Relaxed surfaces of WSc6N8 (Fm-3m)

Miller indices refer to the conventional cell with roughly a = 8.8 Å. A slab's termination, or an adsorbate's site, needn't be the most stable one. Unless it was free, the lattice is the bulk crystal's, which may come from another functional.

A (100) slab (24 N, 18 Sc and 3 W atoms), relaxed in LDA with the first 15 atoms held:
45
Lattice="6.216 0 0 0 6.216 0 0 0 26.0654" pbc="T T F"
Sc 3.108 0 11.845
N 1.679 1.679 11.845
N 4.537 1.679 11.845
Sc 0 3.108 11.845
W 3.108 3.108 11.845
N 1.679 4.537 11.845
N 4.537 4.537 11.845
N 3.108 3.108 13.866
N 3.108 0 14.043
Sc 1.554 1.554 14.043
Sc 4.662 1.554 14.043
N 0 3.108 14.043
Sc 1.554 4.662 14.043
Sc 4.662 4.662 14.043
N 0 0 14.22
Sc 3.108 0 7.443
Sc 0 3.108 7.443
N 1.393 1.393 7.513
N 4.823 1.393 7.513
N 1.393 4.823 7.513
N 4.823 4.823 7.513
W 0 0 7.688
N 0 0 9.552
N 3.108 0 9.623
Sc 1.582 1.582 9.636
Sc 4.634 1.582 9.636
N 0 3.108 9.623
Sc 1.582 4.634 9.636
Sc 4.634 4.634 9.636
N 3.108 3.108 9.824
Sc 3.108 0 16.237
N 1.427 1.427 16.243
N 4.789 1.427 16.243
Sc 0 3.108 16.237
N 1.427 4.789 16.243
N 4.789 4.789 16.243
W 0 0 16.254
N 0 0 18.297
N 3.108 0 18.342
N 0 3.108 18.342
Sc 1.6 1.6 18.358
Sc 4.616 1.6 18.358
Sc 1.6 4.616 18.358
Sc 4.616 4.616 18.358
N 3.108 3.108 18.643

A (311) slab (64 N, 48 Sc and 8 W atoms), relaxed in LDA:
120
Lattice="6.216 0 0 0 20.6163 0 0 0 25.5021" pbc="T T F"
Sc 4.603 8.316 7.536
Sc 1.461 18.769 7.518
Sc 6.189 3.011 7.65
N 0.185 20.267 7.74
N 3.282 9.658 7.851
N 1.357 4.314 8.204
N 4.815 4.262 8.237
N 6.1 9.416 8.213
N 4.537 14.809 8.222
N 2.999 19.83 8.209
N 1.597 14.808 8.299
Sc 1.654 10.544 8.7
Sc 4.722 0.253 8.771
Sc 3.077 5.52 8.828
Sc 4.655 10.827 8.782
Sc 6.169 15.988 8.777
Sc 1.608 0.545 8.914
W 3.111 15.79 8.862
W 0.024 5.553 9.039
N 4.801 6.879 9.098
N 1.667 17.405 9.057
N 6.214 1.987 9.447
N 1.434 6.76 9.427
N 0.012 12.096 9.545
N 3.099 12.116 9.502
N 4.486 17.188 9.498
N 3.131 1.842 9.634
Sc 1.56 13.532 9.904
Sc 0.054 8.437 10.029
Sc 4.633 13.547 9.956
Sc 3.132 18.663 9.969
Sc 1.589 3.241 10.234
Sc 4.627 3.221 10.187
N 3.083 15.034 10.592
N 6.188 4.784 10.714
N 6.211 15.028 10.733
N 3.113 4.707 10.764
N 1.436 9.917 10.758
N 4.806 9.937 10.814
N 4.563 20.285 10.796
N 1.671 20.307 10.865
W 0.006 11.253 11.32
Sc 3.106 11.234 11.365
Sc 1.523 16.386 11.437
Sc 4.651 16.399 11.385
Sc 0.003 0.944 11.481
W 3.122 0.896 11.464
Sc 1.58 6.127 11.52
Sc 4.621 6.115 11.564
N 1.424 12.509 12.027
N 4.812 12.535 11.984
N 4.55 2.226 12.102
N 1.689 2.251 12.053
N 6.205 7.5 12.087
N 3.076 17.797 12.085
N 0.021 17.745 12.246
N 3.114 7.429 12.264
Sc 6.212 14.043 12.627
Sc 4.676 8.912 12.73
Sc 1.568 8.893 12.772
Sc 1.57 19.218 12.751
Sc 4.678 19.203 12.751
Sc 3.104 3.762 12.876
N 0.006 10.376 13.238
N 3.129 0.06 13.256
N 6.184 0.008 13.417
N 3.097 10.305 13.415
N 1.442 15.579 13.4
N 4.797 15.554 13.449
N 1.704 5.27 13.518
N 4.532 5.296 13.475
Sc 1.513 11.69 13.938
Sc 4.688 11.678 13.982
W 0.014 16.909 14.038
Sc 3.111 16.861 14.021
Sc 1.542 1.406 14.117
Sc 4.631 1.419 14.065
Sc 6.214 6.571 14.137
W 3.114 6.552 14.182
N 4.779 18.114 14.637
N 1.698 7.867 14.688
N 4.544 7.888 14.744
N 0.005 13.098 14.738
N 1.455 18.136 14.706
N 3.103 2.777 14.77
N 3.079 13.021 14.788
N 6.191 2.771 14.91
Sc 1.519 14.584 15.315
Sc 4.697 14.564 15.268
Sc 1.525 4.258 15.546
Sc 3.162 9.368 15.473
Sc 0.024 19.758 15.533
Sc 4.668 4.273 15.598
N 0.023 15.963 15.868
N 1.378 0.617 16.004
N 3.12 5.709 15.957
N 6.207 5.689 16
N 4.542 11.045 16.075
N 3.106 15.818 16.055
N 4.775 0.4 16.445
N 1.693 10.926 16.404
W 3.132 12.252 16.463
W 0.003 2.015 16.641
Sc 4.716 17.259 16.588
Sc 3.061 1.817 16.725
Sc 1.547 6.978 16.72
Sc 6.185 12.285 16.674
Sc 1.614 17.552 16.731
Sc 4.762 7.26 16.802
N 4.705 2.997 17.203
N 1.429 2.996 17.28
N 2.992 8.389 17.289
N 1.707 13.543 17.265
N 4.465 13.491 17.298
N 6.107 18.592 17.293
N 0.174 8.147 17.651
N 3.293 18.154 17.762
Sc 3.081 14.794 17.852
Sc 1.495 9.489 17.966
Sc 4.57 19.653 17.984

A (210) slab (48 N, 36 Sc and 6 W atoms), relaxed in LDA with the first 30 atoms held:
90
Lattice="8.7908 0 0 -4.3954 9.8284 0 0 0 25.9486" pbc="T T F"
N 0 9.67 11.381
Sc 2.198 0 11.46
Sc 6.593 0 11.46
N 0 0.158 11.54
N -2.198 4.914 11.46
Sc 0 4.914 11.46
N 2.198 4.914 11.46
Sc 4.395 4.914 11.46
N 0 6.959 12.285
W 0 1.966 12.443
N 2.021 1.966 12.443
N 6.77 1.966 12.443
Sc -2.198 6.88 12.443
Sc 2.198 6.88 12.443
N 4.395 6.801 12.602
N 0 3.773 13.347
Sc 2.198 3.931 13.426
Sc 6.593 3.931 13.426
N -2.198 8.846 13.426
Sc 0 8.846 13.426
N 2.198 8.846 13.426
Sc 4.395 8.846 13.426
N 4.395 4.09 13.505
N 0 1.062 14.251
Sc 2.198 0.983 14.409
Sc 6.593 0.983 14.409
N -2.375 5.897 14.409
N 2.375 5.897 14.409
W 4.395 5.897 14.409
N 4.395 0.904 14.567
N 0 1.956 7.597
Sc 2.015 2.208 7.608
N 4.395 2.184 7.597
Sc 6.776 2.208 7.608
N -2.174 6.975 7.646
N 2.174 6.975 7.646
Sc 4.395 7.006 7.616
Sc 0 6.965 7.659
N 4.395 8.809 8.413
N 2.419 3.87 8.611
N 6.372 3.87 8.611
Sc -2.282 8.745 8.63
Sc 2.282 8.745 8.63
N 0 8.762 8.621
W 4.395 3.732 8.706
N 4.395 5.675 9.263
Sc 0 0.918 9.362
Sc 4.395 0.885 9.394
N 2.192 0.997 9.428
N 6.599 0.997 9.428
Sc -2.201 5.827 9.364
Sc 2.201 5.827 9.364
N 0 6.077 9.527
N 4.395 2.961 10.381
Sc 2.138 2.924 10.517
Sc 6.653 2.924 10.517
W 0 7.844 10.549
N -2.009 7.869 10.516
N 2.009 7.869 10.516
N 0 2.912 10.679
Sc 0 2.939 15.285
Sc 4.395 2.927 15.328
N 4.395 7.704 15.286
Sc -2.196 7.85 15.349
Sc 2.196 7.85 15.349
N 2.21 2.94 15.4
N 6.581 2.94 15.4
N 0 8.029 15.454
N 4.395 4.988 16.228
N 2.357 0.023 16.481
N 6.434 0.023 16.481
N 0 4.818 16.524
Sc 2.249 4.942 16.497
Sc 6.542 4.942 16.497
W 4.395 0.041 16.552
N 4.395 1.853 17.191
Sc 0 6.95 17.2
Sc 2.264 2.05 17.322
Sc 6.527 2.05 17.322
N 0 2.089 17.267
N -2.197 6.942 17.252
N 2.197 6.942 17.252
Sc 4.395 6.887 17.307
W 0 3.734 18.046
Sc -2.365 8.726 18.22
Sc 2.365 8.726 18.22
N 0 8.789 18.156
N 1.863 3.823 18.341
N 6.928 3.823 18.341
N 4.395 8.5 18.473

A (111) slab (48 N, 36 Sc and 6 W atoms), relaxed in LDA:
90
Lattice="6.216 0 0 0 10.7665 0 0 0 30.1261" pbc="T T F"
Sc 4.667 1.065 7.692
Sc 4.552 6.246 7.735
Sc 0.089 9.015 7.707
N 4.798 10.005 8.597
N 6.088 7.27 8.664
N 3.25 1.717 8.81
N 6.115 1.691 8.846
N 4.587 4.677 8.846
N 1.612 4.554 8.943
N 3.197 7.059 8.866
N 1.395 9.816 8.857
Sc 1.577 2.667 9.743
W 2.965 5.3 9.925
Sc 3.078 10.738 9.911
Sc 4.63 2.748 10.016
Sc 0.003 5.387 10.024
Sc 1.605 8.007 9.98
W 0.038 0.055 10.061
Sc 4.678 8.013 10.118
N 1.445 0.83 11.068
N 4.798 0.785 11.149
N 3.116 3.738 11.132
N 1.68 6.234 11.14
N 6.194 9.153 11.154
N 6.211 3.598 11.273
N 4.585 6.249 11.256
N 3.104 8.965 11.25
Sc 0.018 1.833 12.527
Sc 1.562 4.444 12.523
Sc 4.678 4.54 12.499
Sc 3.123 7.152 12.532
Sc 1.558 9.829 12.55
Sc 4.654 9.891 12.52
N 0.006 0.004 13.79
N 3.104 5.379 13.799
N 1.445 2.76 13.876
N 4.806 2.754 13.904
N 0.024 5.237 13.906
N 4.538 8.144 13.916
N 1.674 8.16 13.885
N 3.097 10.622 13.889
Sc 1.551 0.904 15.067
Sc 4.669 0.893 15.063
Sc 3.096 3.589 15.063
W 6.173 3.589 15.063
Sc 1.551 6.274 15.059
Sc 4.669 6.285 15.063
W 3.122 8.972 15.063
Sc 6.213 8.972 15.063
N 0.024 1.941 16.22
N 4.806 4.424 16.222
N 3.097 7.323 16.237
N 1.674 9.785 16.241
N 4.538 9.8 16.21
N 3.104 1.798 16.327
N 1.445 4.417 16.25
N 0.006 7.174 16.336
Sc 3.123 0.025 17.594
Sc 4.678 2.638 17.627
Sc 1.562 2.734 17.604
Sc 0.018 5.345 17.6
Sc 1.558 8.115 17.577
Sc 4.654 8.053 17.606
N 4.585 0.929 18.87
N 6.211 3.58 18.854
N 3.104 8.979 18.876
N 1.68 0.944 18.986
N 3.116 3.44 18.994
N 4.798 6.393 18.977
N 6.194 8.791 18.972
N 1.445 6.348 19.058
Sc 4.678 9.932 20.008
Sc 0.003 1.79 20.103
Sc 4.63 4.43 20.11
W 0.038 7.122 20.065
Sc 1.605 9.937 20.146
W 2.965 1.878 20.202
Sc 3.078 7.206 20.215
Sc 1.577 4.511 20.383
N 1.612 2.624 21.183
N 3.197 0.118 21.26
N 4.587 2.501 21.28
N 3.25 5.46 21.316
N 6.115 5.487 21.28
N 1.395 8.129 21.269
N 4.798 7.939 21.529
N 6.088 10.675 21.462
Sc 4.552 0.931 22.392
Sc 4.667 6.112 22.435
Sc 0.089 8.929 22.42
